Relaxed structures from a DFT study of the aqueous cleavage of the In-O bond of In(OH)F(H2O)-OIn(OH)2(H2O) (a cluster model of In2O3) by OH⁻; 3 further explicit waters, hydrolysis

They can include metastable forms and fragments. Learned potentials proposed many of the starting structures.

The reactants' complex (1 F, 14 H, 2 In and 10 O atoms, charge -1, singlet), relaxed in B3LYP-D4 in a continuum of water:
27
pbc="F F F"
O 1.688 -3.641 -0.531
In 1.162 -1.656 -0.24
O 2.314 -0.236 0.806
O 0.484 -2.319 1.868
O -0.869 -0.983 -0.376
In -1.561 0.723 0.816
O -2.119 2.587 1.618
O -1.908 1.589 -1.346
F -3.523 -0.029 0.718
O -0.99 -0.366 2.564
O 0.532 1.667 0.585
O 1.526 -0.826 -2.178
O 0.632 1.613 -2.177
H 1.952 -3.759 -1.456
H 2.445 -0.528 1.72
H -0.117 -1.546 2.208
H -0.078 -3.109 1.842
H -3.05 2.542 1.882
H -2.257 2.493 -1.295
H -1.019 1.665 -1.79
H -0.556 0.216 3.204
H 0.657 1.866 -0.371
H 1.251 0.977 0.77
H 2.464 -0.9 -2.409
H 1.028 2.14 -2.886
H 1.028 0.676 -2.239
H -1.114 -0.859 -1.306

The products' complex (1 F, 14 H, 2 In and 10 O atoms, charge -1, singlet), relaxed in B3LYP-D4 in a continuum of water:
27
pbc="F F F"
O 1.863 -0.399 -1.446
In 1.721 -0.905 0.571
O 3.5 -1.851 1.047
O 0.501 -0.915 2.293
O 0.253 -2.44 -0.185
In -1.803 0.974 -0.391
O -3.72 1.729 -0.132
O -1.714 0.23 1.761
F -1.71 1.633 -2.415
O -1.696 -1.039 -0.989
O -0.202 2.223 0.145
O 2.032 1.324 0.966
O 0.153 0.028 -3.523
H 2.47 0.35 -1.533
H 3.48 -2.121 1.978
H -1.628 -1.069 -1.956
H 0.926 -0.39 2.989
H -3.98 1.634 0.797
H -0.825 -0.243 1.992
H -2.417 -0.411 1.949
H -0.575 -1.898 -0.509
H 1.135 1.738 0.659
H -0.019 2.823 -0.594
H 2.108 1.52 1.913
H -0.534 0.637 -3.169
H 0.746 -0.148 -2.748
H -0.065 -3.015 0.529
